Relaxed structures: amorphous SiO2/HfO2 with an oxide layer of 75% Ga and 25% Ce

Each slab has the added oxide between SiO2 below and HfO2 above. Learned potentials melted, quenched and relaxed it. DFT then relaxed only its middle, for up to 12 steps.

A slab (Ce2Ga6Hf24O109Si24), relaxed in r2SCAN:
165
Lattice="10.5 0 0 0 10.5 0 0 0 29" pbc="T T F"
O 3.696 0.195 5.347
O 1.957 2.213 5.385
O 0.95 10.071 5.434
O 6.264 9.827 5.548
O 7.103 7.134 5.721
O 8.821 9.131 5.73
Si 2.177 0.62 5.807
O 6.562 4.452 5.815
O 9.173 5.46 5.811
O 1.336 4.87 5.901
O 0.394 7.495 6.062
Si 5.102 0.3 6.204
O 3.919 3.954 6.16
Si 7.304 8.705 6.175
Si 10.387 9.056 6.218
O 5.554 1.892 6.323
Si 2.313 3.588 6.251
Si 7.601 5.665 6.258
Si 0.138 5.901 6.412
Si 5.445 3.518 6.618
O 2.238 0.575 7.416
O 4.855 10.169 7.688
O 2.057 3.175 7.799
O 6.982 8.707 7.789
O 10.259 9.547 7.761
O 7.612 5.646 7.88
O 0.058 5.784 8.026
O 5.776 3.847 8.208
Si 1.889 1.726 8.483
O 4.657 7.613 8.593
Si 5.565 8.991 8.554
O 0.335 1.472 8.88
Si 6.919 4.729 9.012
Si 10.296 10.442 9.089
Si 1.166 6.053 9.225
O 2.748 6.085 9.298
O 3.007 1.651 9.608
O 8.817 10.273 9.694
O 5.697 5.622 9.798
Si 4.428 6.602 9.898
O 0.862 9.681 10.036
O 5.803 9.419 10.067
O 7.813 4.346 10.24
O 0.33 6.317 10.514
O 8.488 2.045 10.592
Si 8.602 0.535 11.112
Si 3.332 1.505 11.186
O 4.815 0.92 11.414
Si 8.516 3.426 11.389
O 9.971 4.101 11.519
O 4.283 7.035 11.463
Si 5.764 10.116 11.533
Si 0.895 10.097 11.615
O 2.187 0.551 11.769
O 3.293 2.993 11.79
O 7.297 0.017 11.869
O 10.008 0.441 11.92
Si 0.236 5.46 11.941
O 1.776 5.119 12.266
O 0.943 8.827 12.53
O 5.223 9.117 12.646
O 7.864 3.115 12.812
Si 2.408 3.751 12.915
O 9.882 6.332 12.959
Si 4.581 7.676 13.072
O 1.146 2.859 13.334
O 3.175 7.877 13.832
O 3.38 4.15 14.136
O 5.631 6.943 14.084
O 2.184 0.427 14.397
Si 7.607 2.63 14.379
Hf 1.62 9.001 14.418
O 6.984 1.153 14.559
Si 9.808 6.367 14.611
O 10.199 10.405 14.682
Hf 0.389 1.78 14.779
O 6.642 3.791 14.954
O 0.384 5.269 15.071
O 8.312 6.243 15.107
O 10.413 7.833 15.093
O 9.048 2.646 15.174
Ga 4.885 3.813 15.234
Ga 6.762 7.069 15.562
Ga 9.337 9.278 15.736
O 4.745 10.017 15.843
O 7.522 8.913 15.86
Ga 6.431 0.116 15.995
Hf 3.192 0.631 16.152
O 4.433 2.276 16.162
O 1.579 2.364 16.174
Ce 2.092 4.7 16.233
O 1.81 9.328 16.427
O 4.207 4.898 16.543
O 6.834 1.143 17.54
O 6.732 6.7 17.473
O 9.661 9.448 17.556
O 2.125 6.341 17.691
Ce 8.298 3.005 17.791
O 6.334 3.894 17.921
O 10.277 4.251 17.863
O 10.079 1.677 17.963
O 9.844 7.009 18.005
Hf 1.112 8.175 18.039
O 3.242 1.104 18.11
Hf 4.517 2.951 18.218
O 6.257 9.196 18.186
O 2.594 3.703 18.256
Hf 8.091 8.192 18.285
O 3.032 8.749 18.549
Ga 0.919 2.96 18.697
Ga 4.766 8.444 18.87
Hf 6.386 5.506 19.285
Hf 6.457 0.372 19.497
Hf 9.832 0.364 19.465
O 4.566 4.545 19.547
O 8.205 4.516 19.467
Hf 2.721 5.493 19.526
Hf 9.942 5.608 19.465
O 0.924 9.61 19.499
O 8.208 9.67 19.703
Hf 2.786 10.495 19.652
O 5.025 1.909 19.847
O 4.789 6.937 19.846
O 8.166 1.737 19.859
O 1.193 6.999 19.936
O 8.029 6.983 19.887
O 1.205 1.617 19.963
O 1.068 4.429 20.023
O 4.71 9.873 20.079
O 2.932 0.613 21.59
O 6.436 0.613 21.59
O 9.935 0.612 21.591
O 2.939 5.863 21.59
O 6.441 5.863 21.586
O 9.936 5.862 21.588
O 2.94 3.14 21.79
O 6.442 3.141 21.787
O 9.939 3.141 21.788
O 2.939 8.392 21.784
O 6.438 8.391 21.781
O 9.939 8.39 21.784
Hf 1.188 2.029 22.075
Hf 4.691 2.03 22.074
Hf 8.189 2.028 22.076
Hf 1.189 7.279 22.071
Hf 4.688 7.279 22.069
Hf 8.189 7.279 22.069
Hf 2.94 4.614 23.176
Hf 6.442 4.618 23.174
Hf 9.939 4.614 23.176
Hf 2.938 9.866 23.174
Hf 6.437 9.863 23.173
Hf 9.937 9.865 23.174
O 1.186 0.66 23.548
O 4.686 0.661 23.546
O 1.19 5.91 23.544
O 4.691 5.911 23.543
O 8.189 5.914 23.547
O 8.187 0.661 23.551
O 1.188 3.468 23.604
O 4.693 3.471 23.601
O 8.19 3.471 23.601
O 1.188 8.719 23.596
O 4.689 8.719 23.597
O 8.186 8.72 23.593

A slab (Ce2Ga6Hf24O109Si24), relaxed in r2SCAN:
165
Lattice="10.5 0 0 0 10.5 0 0 0 29" pbc="T T F"
O 8.274 3.358 5.311
O 6.327 1.685 5.392
O 5.627 4.313 5.626
O 10.084 5.055 5.72
O 4.597 10.316 5.752
O 1.891 0.118 5.851
Si 6.782 3.162 5.883
O 0.167 2.249 6.026
Si 9.652 3.538 6.167
O 1.067 7.062 6.173
O 9.02 7.674 6.192
O 9.786 10.264 6.152
Si 5.993 0.391 6.32
O 7.184 9.766 6.255
O 3.271 8.268 6.392
O 3.303 5.57 6.468
Si 10.114 6.482 6.531
Si 3.222 9.884 6.473
Si 0.534 0.724 6.555
Si 8.67 9.215 6.683
Si 4.653 4.762 6.892
Si 2.508 6.942 6.885
O 6.888 3.154 7.511
O 4.352 3.371 7.729
O 5.704 0.952 7.844
O 9.363 3.619 7.75
O 5.41 5.811 7.858
O 3.261 10.345 8.025
O 9.987 6.098 8.123
O 0.81 0.624 8.184
Si 5.638 2.513 8.317
O 8.748 9.251 8.305
O 2.224 7.022 8.477
Si 9.175 4.836 8.789
O 6.569 7.898 8.802
Si 2.168 0.381 9.074
O 7.698 5.417 9.053
Si 6.348 6.304 9.058
Si 7.789 8.755 9.481
O 2.835 1.836 9.601
O 5.682 2.94 9.886
Si 2.024 6.857 10.057
O 9.767 4.4 10.22
O 7.102 9.951 10.317
O 1.682 5.316 10.532
O 5.781 5.666 10.485
O 0.824 7.852 10.509
O 8.712 7.893 10.483
O 1.698 0.065 10.617
O 3.432 7.204 10.75
Si 2.112 1.651 11.053
Si 5.659 4.096 11.071
Si 0.536 4.358 11.226
O 1.033 2.796 11.312
Si 10.03 8.267 11.362
Si 6.637 10.031 11.85
O 4.268 4.301 11.932
O 9.914 9.818 11.908
O 5 10.14 11.868
O 6.754 3.523 12.117
Ga 3.72 6.019 12.079
O 3.016 1.484 12.389
O 7.415 0.691 12.633
O 0.213 4.819 12.715
O 7.019 8.647 12.661
O 9.942 7.551 12.803
Si 4.058 0.367 12.949
O 2.301 6.692 13.19
O 4.855 7.167 13.359
O 7.263 6.117 13.507
Hf 7.068 2.42 13.718
Ga 0.464 6.307 13.737
Si 6.446 7.505 13.677
O 5.052 1.315 13.835
O 3.186 9.817 13.864
Ce 9.428 9.788 13.959
Ga 3.285 7.928 14.069
O 8.364 3.829 14.487
Ga 4.024 2.614 14.726
Si 8.106 5.407 14.729
O 5.689 3.421 14.894
O 8.309 1.19 15.011
O 3.228 4.262 14.963
O 0.421 8.605 14.982
O 0.404 0.639 15.064
O 9.394 6.328 15.066
O 6.621 8.101 15.167
O 0.642 3.467 15.402
O 1.278 5.981 15.547
Si 1.828 4.47 15.787
O 2.971 8.185 15.818
Hf 2.03 10.141 15.875
O 3.171 1.567 15.951
O 7.08 5.581 16.029
Ga 5.357 4.766 16.064
Ce 9.752 2.171 16.236
Hf 0.047 7.386 16.727
O 4.799 6.269 16.985
Hf 6.827 7.422 17.088
O 8.567 8.508 17.34
O 0.91 9.241 17.35
O 2.174 4.119 17.365
O 8.269 3.482 17.482
O 3.278 10 17.538
O 5.004 3.693 17.552
Hf 3.449 7.708 17.742
O 5.349 8.566 17.782
O 1.354 1.388 17.901
O 9.488 6.116 17.866
Hf 3.345 2.226 17.968
O 1.534 6.796 18.025
O 5.512 1.262 18.088
O 8.426 1.01 18.198
Ga 7.014 2.291 18.224
O 6.863 6.109 18.782
Hf 8.611 4.828 18.979
Hf 8.631 9.751 18.976
Hf 5.146 5.041 19.093
Hf 1.769 5.1 19.124
Hf 4.944 10.124 19.088
Hf 1.707 10.248 19.052
O 3.573 6.232 19.276
O 3.366 0.992 19.542
O 10.457 4.097 19.542
O 6.816 3.583 19.607
O 3.326 3.7 19.565
O 3.287 8.838 19.603
O 10.426 9.228 19.649
O 6.84 9.267 19.625
O 1.624 4.945 21.237
O 5.126 4.949 21.238
O 8.617 4.95 21.239
O 1.624 10.194 21.232
O 5.125 10.198 21.234
O 8.616 10.198 21.233
O 1.628 2.419 21.428
O 5.129 2.421 21.433
O 8.627 2.422 21.431
O 1.627 7.668 21.43
O 5.127 7.67 21.434
O 8.626 7.671 21.431
Hf 3.378 3.534 21.719
Hf 6.877 3.539 21.722
Hf 10.378 3.534 21.719
Hf 3.379 8.783 21.716
Hf 6.876 8.788 21.719
Hf 10.377 8.782 21.715
Hf 1.627 0.947 22.815
Hf 5.128 0.948 22.819
Hf 8.626 0.949 22.817
Hf 1.627 6.197 22.82
Hf 5.128 6.198 22.823
Hf 8.626 6.2 22.823
O 3.377 2.094 23.245
O 6.878 2.096 23.246
O 10.379 2.094 23.244
O 3.377 4.903 23.193
O 6.875 4.905 23.201
O 10.376 4.904 23.19
O 3.376 7.346 23.247
O 6.878 7.347 23.248
O 10.378 7.346 23.245
O 3.376 10.152 23.188
O 6.875 10.154 23.195
O 10.375 10.153 23.185

A slab (Ce2Ga6Hf24O109Si24), relaxed in r2SCAN:
165
Lattice="10.5 0 0 0 10.5 0 0 0 29" pbc="T T F"
O 10.432 10.447 5.101
O 2.629 0.649 5.202
O 0.204 5.222 5.199
O 7.85 9.579 5.224
O 2.8 4.302 5.319
O 0.784 2.546 5.379
O 5.471 4.987 5.431
O 8.093 5.905 5.39
O 6.049 7.687 5.583
O 9.876 7.841 5.553
O 5.212 10.276 5.598
Si 1.084 0.961 5.683
Si 1.238 4.073 5.78
Si 9.383 9.387 5.794
O 4.524 2.376 5.914
Si 6.55 6.152 5.897
Si 9.622 6.257 5.899
Si 4.257 4.004 6.014
Si 6.425 9.243 5.982
Si 4.026 0.804 6.07
O 1.032 0.646 7.27
O 1.184 4.244 7.392
O 9.28 9.691 7.399
O 6.723 6.075 7.492
O 9.85 6.064 7.518
O 3.598 0.367 7.604
O 4.113 4.438 7.571
O 6.734 9.429 7.584
Si 8.024 10.09 8.348
Si 2.177 0.593 8.393
O 7.815 1.216 8.438
Si 0.467 5.274 8.412
O 7.89 3.826 8.558
O 5.628 2.714 8.718
Si 7.217 5.298 8.851
O 1.438 6.587 8.857
O 1.933 9.431 8.908
Si 4.743 4.052 8.97
Si 7.155 2.481 9.185
O 5.788 5.118 9.606
Si 1.844 8.003 9.663
O 2.127 1.406 9.758
O 0.07 4.644 9.839
O 8.202 9.494 9.818
O 3.457 4.021 9.914
O 8.231 5.869 10.004
O 3.272 7.593 10.36
O 6.993 2.48 10.778
O 5.027 0.507 10.897
Si 9.362 5.127 10.915
O 0.851 8.121 10.929
O 9.382 0.899 11.162
Si 8.515 10.016 11.322
Si 2.208 1.381 11.415
Ce 2.259 4.493 11.519
Ga 5.338 2.174 11.605
O 5.415 8.44 11.63
O 9.17 3.7 11.653
Si 4.142 7.462 11.707
O 0.904 2.391 11.761
O 3.368 2.428 11.871
O 4.338 5.856 11.924
O 10.007 6.193 11.928
Si 9.776 2.225 12.019
Si 5.62 10.01 12.021
O 9.183 8.792 12.106
O 2.166 0.006 12.207
Si 10.429 7.775 12.208
O 7.19 10.331 12.162
Ga 5.631 4.988 13.041
O 5.55 3.175 13.114
O 7.023 6.078 13.122
O 3.357 7.922 13.117
O 2.009 5.197 13.312
O 4.849 10.454 13.388
O 9.509 1.91 13.547
Ga 3.101 9.794 13.647
O 0.563 7.944 13.662
Ga 2.952 6.436 14.277
O 4.558 5.452 14.59
Ga 7.256 7.116 14.569
O 7.276 1.018 14.867
Si 8.909 1.247 14.886
O 6.801 8.829 14.929
Ce 5.021 1.696 15.305
O 9.424 10.231 15.256
O 3.057 10.435 15.316
O 8.882 6.944 15.377
O 2.159 7.155 15.674
Hf 0.02 8.034 15.678
O 3.509 2.899 15.755
O 6.222 3.664 15.951
Si 5.373 5.055 15.984
O 9.188 2.249 16.113
O 6.457 6.245 16.148
Hf 7.558 9.895 16.363
Ga 2.572 10.284 17.139
O 4.302 5.082 17.178
O 9.046 8.678 17.184
O 1.149 8.981 17.244
O 0.153 6.732 17.266
O 6.717 1.205 17.369
O 1.436 1.381 17.413
Hf 7.951 3.117 17.42
O 8.665 4.995 17.526
O 4.01 1.112 17.617
Hf 8.003 6.913 17.564
O 6.612 8.562 17.595
Hf 2.618 3.038 17.701
O 1.683 4.851 17.722
Hf 2.354 6.95 17.712
O 3.596 8.769 17.799
O 9.397 3.001 18.798
Hf 10.38 5.188 18.788
O 6.48 3.387 18.857
Hf 5.185 8.282 18.932
Hf 10.344 8.68 18.911
Hf 0.131 1.379 19.017
Hf 5.404 1.606 18.962
O 9.282 10.409 19.032
Hf 5.066 4.967 19.149
O 6.501 6.489 19.118
O 3.883 6.629 19.118
O 3.992 3.197 19.186
O 9.124 6.942 19.289
O 1.24 6.922 19.425
O 1.398 3.034 19.46
O 1.324 10.173 19.528
O 5.878 10.219 19.568
O 0.128 5.026 20.962
O 5.436 8.266 20.977
O 0.137 1.428 21.138
O 5.388 5.11 21.108
O 0.099 8.472 21.125
O 5.463 1.524 21.228
O 2.729 5.028 21.23
O 2.651 8.49 21.171
O 2.669 1.372 21.316
Hf 1.829 3.235 21.458
O 7.924 4.728 21.52
Hf 1.622 6.69 21.476
Hf 1.54 10.186 21.54
Hf 6.655 10.185 21.464
Hf 6.865 6.555 21.647
O 7.9 8.58 21.691
O 7.974 1.096 22.116
Hf 6.776 3.033 22.606
Hf 4.139 8.463 22.585
Hf 9.503 4.914 22.704
Hf 4.258 5.164 22.739
Hf 9.561 8.255 22.742
Hf 4.191 1.276 22.838
Hf 9.736 1.576 22.837
O 3.415 3.24 22.908
O 0.499 3.24 22.983
O 0.308 6.666 23.046
O 5.487 6.992 23.021
O 5.434 9.999 23.034
O 2.995 6.781 23.074
O 2.884 10.123 23.147
O 8.368 6.606 23.165
O 10.407 10.151 23.19
O 8.586 3.186 23.546
O 5.947 4.519 23.525
O 5.716 1.967 23.845

A slab (Ce2Ga6Hf24O109Si24), relaxed in r2SCAN:
165
Lattice="10.5 0 0 0 10.5 0 0 0 29" pbc="T T F"
O 8.019 7.15 5.283
O 6.321 9.27 5.389
O 5.318 6.712 5.535
O 8.17 0.663 5.739
O 4.869 4.063 5.676
O 5.598 1.404 5.911
O 0.346 6.641 5.931
Si 6.573 7.713 5.862
O 3.066 2.214 6.089
Si 6.651 0.181 6.176
O 2.818 5.676 6.182
O 0.367 1.914 6.327
Si 4.449 5.534 6.276
Si 9.285 6.987 6.322
Si 4.62 2.615 6.409
O 8.524 3.012 6.508
Si 9.27 1.555 6.604
O 1.88 10.378 6.654
Si 1.857 1.486 6.886
Si 1.638 6.504 6.933
O 9.398 8.479 6.974
O 8.886 5.684 7.204
O 2.342 7.92 7.252
O 6.735 7.722 7.481
Si 8.494 4.187 7.621
O 6.513 10.289 7.774
O 9.37 0.597 7.927
O 4.791 5.529 7.871
Si 1.972 9.331 7.887
O 4.869 2.918 8.01
Si 9.541 9.507 8.23
O 7.057 4.287 8.321
O 1.124 5.967 8.399
O 2.27 1.735 8.474
O 9.59 3.572 8.649
Si 6.81 8.898 8.591
Si 5.484 4.293 8.666
O 0.569 9.319 8.724
O 3.149 9.835 8.879
O 8.381 9.009 9.235
Si 2.952 0.771 9.598
Si 1.263 5.821 10.026
O 5.976 8.891 9.966
O 4.397 1.178 10.134
O 5.161 4.426 10.23
Si 9.772 3.482 10.263
O 2.784 5.548 10.51
O 10.292 1.98 10.574
O 0.408 4.578 10.598
O 0.66 7.189 10.616
O 1.984 0.612 10.861
O 4.946 6.912 10.974
O 8.414 3.717 11.097
Si 4.271 5.482 11.107
Si 6.088 7.967 11.34
O 7.61 7.471 11.438
O 6.581 1.279 11.55
Ce 9.61 8.258 11.544
Si 0.681 1.147 11.629
Si 4.979 1.31 11.625
Ga 7.659 2.532 12.215
O 4.364 2.679 12.211
O 10.339 10.371 12.236
O 4.41 0.219 12.687
O 4.379 5.133 12.698
O 5.723 8.565 12.823
O 1.032 1.947 12.979
O 10.017 7.356 13.272
Si 4.772 3.716 13.361
O 8.765 1.997 13.602
O 6.414 3.454 13.62
Si 5.082 9.709 13.764
Hf 0.08 0.822 14.338
O 6.218 0.062 14.628
O 9.061 9.785 14.636
O 3.921 3.395 14.72
Ga 8.07 3.174 14.828
Ga 10.117 8.269 14.803
O 3.951 9.406 14.893
O 1.022 9.468 14.897
O 9.205 4.53 15.068
O 2.094 1.24 15.403
Ce 5.121 1.585 15.865
O 7.171 2.162 16.024
Ga 2.421 2.972 15.996
O 9.83 1.503 16.09
O 9.973 6.964 16.103
Hf 7.922 10.481 16.116
Si 8.972 5.611 16.222
Hf 2.49 9.874 16.216
O 7.42 5.904 16.415
O 7.226 8.714 16.459
O 3.903 2.801 17.126
O 4.021 0.214 17.43
O 1.284 3.315 17.396
O 1.507 8.643 17.57
O 6.436 0.555 17.669
O 9.566 5.136 17.685
Hf 6.688 7.287 17.69
O 4.772 8.202 17.664
O 9.046 10.401 17.879
O 5.095 5.775 18.047
O 1.954 6.03 18.048
O 1.66 0.713 18.05
Hf 10.336 1.684 18.124
Hf 0.15 7.077 18.189
Ga 3.587 6.915 18.502
O 8.662 7.533 18.467
Ga 3.299 1.696 18.551
O 8.346 2.546 18.595
Si 6.998 1.629 18.775
O 5.805 2.651 19.027
Hf 4.975 9.607 19.138
Hf 1.698 4.423 19.351
O 6.687 8.58 19.426
Hf 8.901 4.412 19.496
Hf 5.118 4.45 19.523
Hf 8.679 9.313 19.54
Hf 1.637 9.677 19.501
O 0.069 3.175 19.574
O 3.281 3.232 19.575
O 3.316 8.455 19.628
O 0.091 8.405 19.735
O 7.052 5.261 19.833
O 10.43 0.458 19.932
O 10.497 5.731 19.924
O 3.51 0.471 19.957
O 7.182 0.566 19.988
O 3.463 5.688 20.028
O 1.737 4.524 21.614
O 5.232 4.525 21.617
O 8.742 4.527 21.616
O 1.732 9.775 21.609
O 5.242 9.776 21.61
O 8.736 9.777 21.609
O 1.741 1.803 21.797
O 5.235 1.804 21.803
O 8.738 1.803 21.803
O 1.738 7.049 21.807
O 5.237 7.051 21.805
O 8.735 7.052 21.805
Hf 3.487 0.685 22.088
Hf 6.987 0.686 22.091
Hf 10.489 0.684 22.09
Hf 3.487 5.932 22.099
Hf 6.986 5.936 22.096
Hf 10.486 5.933 22.099
Hf 1.739 3.268 23.195
Hf 5.236 3.268 23.198
Hf 8.74 3.268 23.196
Hf 1.737 8.519 23.194
Hf 5.238 8.52 23.194
Hf 8.737 8.523 23.194
O 3.487 2.115 23.623
O 6.987 2.122 23.619
O 10.49 2.119 23.616
O 3.482 4.559 23.573
O 6.987 4.562 23.567
O 10.491 4.561 23.574
O 3.489 7.369 23.625
O 6.985 7.372 23.623
O 10.485 7.371 23.622
O 3.484 9.809 23.556
O 6.989 9.815 23.566
O 10.486 9.813 23.564

A slab (Ce2Ga6Hf24O109Si24), relaxed in r2SCAN:
165
Lattice="10.5 0 0 0 10.5 0 0 0 29" pbc="T T F"
O 5.676 0.878 5.235
O 5.989 3.707 5.367
O 4.788 8.552 5.451
O 7.83 5.786 5.642
O 5.156 6.067 5.997
Si 5.959 2.256 6.117
Si 6.423 5.077 6.143
O -0.001 6.681 6.09
O 2.629 6.923 6.129
Si 5.198 10.013 6.054
Si 4.192 7.309 6.357
O 2.158 2.069 6.511
O 1.403 4.589 6.506
Si 8.938 6.659 6.497
O 8.448 8.192 6.49
O 8.978 0.225 6.725
O 7.445 2.252 6.74
O 3.774 10.405 6.723
Si 1.363 6.176 6.83
O 10.113 2.678 7.033
O 6.44 9.789 7.075
O 4.737 2.256 7.217
Si 1.163 3.161 7.193
Si 3.377 1.341 7.307
Si 8.837 1.728 7.338
Si 8.029 9.513 7.283
O 6.666 4.734 7.737
O 8.926 6.031 8.008
O 4.245 7.67 7.954
O 1.363 6.406 8.457
O 6.693 7.176 8.578
O 1.645 3.34 8.748
Si 7.486 5.762 8.691
O 2.813 1.052 8.804
O 8.643 1.626 8.945
O 8.263 9.516 8.893
Si 5.213 7.354 9.195
Si 2.624 2.417 9.654
O 4.028 3.246 9.688
Si 8.446 0.319 9.838
O 4.848 5.873 9.775
Si 1.269 6.13 10.088
O 7.742 5.244 10.199
O 5.061 8.43 10.378
Si 4.025 4.663 10.452
O 2.466 5.133 10.518
O 10.314 5.575 10.555
O 9.736 0.178 10.81
O 7.132 0.578 10.753
O 2.019 2.062 11.053
O 1.508 7.384 11.153
Si 8.911 5.341 11.335
O 4.625 4.306 11.906
Si 4.938 8.741 11.979
O 4.683 10.439 11.953
Si 6.946 0.295 12.315
O 8.967 4.021 12.276
Si 9.903 0.312 12.4
O 8.477 6.549 12.381
Si 2.152 7.495 12.648
O 3.356 8.559 12.591
O 6.61 9.19 12.578
O 5.451 7.22 12.668
Ga 2 2.382 12.77
O 8.407 0.627 13.037
O 0.305 1.508 13.001
O 10.375 9.427 13.014
Ga 4.646 5.597 13.116
O 2.88 6.077 13.139
O 6.139 1.339 13.327
Si 4.595 0.724 13.377
O 1.381 3.896 13.542
O 3.348 1.633 13.677
Hf 7.229 7.125 13.736
O 1.155 7.5 13.979
Ce 9.759 3.248 14.113
O 5.916 5.497 14.409
Ga 1.796 5.423 14.543
O 4.798 10.174 14.621
O 8.089 8.633 14.755
Hf 10.249 8.864 14.867
O 0.042 5.311 15.126
O 8.044 5.77 15.367
O 8.015 2.886 15.611
Ga 6.574 4.219 15.601
O 1.372 9.825 15.634
Ce 7.229 0.196 15.661
O 9.376 0.159 15.724
O 5.269 2.931 15.698
O 0.363 2.547 15.775
O 3.04 5.434 15.871
Hf 3.442 9.747 16.082
Si 9.454 5.852 16.167
O 3.974 7.84 16.174
O 9.739 7.437 16.517
O 2.802 1.205 16.624
Hf 0.732 0.993 16.791
Si 3.571 6.506 16.944
O 5.01 0.028 17.177
Hf 4.424 2.197 17.271
O 7.186 9.323 17.446
Ga 8.164 2.881 17.523
O 9.499 4.905 17.497
O 6.821 4.242 17.569
O 6.87 1.523 17.767
O 3.159 3.542 18.015
O 4.688 5.972 18.049
O 2.655 9.346 17.998
O 10.326 9.633 17.984
O 2.323 6.644 18.11
O 9.511 1.829 18.224
Hf 8.688 8.307 18.248
Ga 1.298 8.239 18.575
O 1.373 1.234 18.893
O 7.744 6.772 19.046
Hf 6.182 10.488 18.978
O 10.349 7.229 19.146
Hf 6.42 5.274 19.233
O 4.607 1.424 19.252
Hf 3.026 4.941 19.257
Hf 3.042 0.166 19.489
Hf 10.118 0.436 19.528
Hf 9.854 5.328 19.451
O 8.256 9.733 19.774
O 8.163 4.238 19.904
O 1.106 4.453 19.878
O 4.713 9.426 19.91
O 4.79 4.329 20.015
O 1.221 9.464 20.06
O 2.945 0.225 21.58
O 6.444 0.229 21.581
O 9.937 0.23 21.581
O 2.946 5.475 21.579
O 6.443 5.478 21.579
O 9.937 5.479 21.58
O 2.949 2.949 21.771
O 6.45 2.952 21.777
O 9.949 2.953 21.777
O 2.95 8.2 21.772
O 6.45 8.202 21.777
O 9.948 8.204 21.777
Hf 1.199 4.066 22.063
Hf 4.699 4.067 22.064
Hf 8.198 4.069 22.066
Hf 1.2 9.316 22.064
Hf 4.7 9.316 22.065
Hf 8.198 9.319 22.068
Hf 2.949 1.48 23.163
Hf 6.449 1.481 23.166
Hf 9.948 1.483 23.166
Hf 2.95 6.729 23.162
Hf 6.449 6.729 23.165
Hf 9.948 6.732 23.165
O 1.196 0.187 23.533
O 4.7 0.186 23.536
O 8.194 0.19 23.541
O 1.196 5.437 23.531
O 4.699 5.436 23.535
O 8.194 5.439 23.538
O 1.202 2.628 23.59
O 4.697 2.628 23.59
O 8.2 2.631 23.592
O 1.202 7.877 23.589
O 4.699 7.878 23.591
O 8.2 7.881 23.593
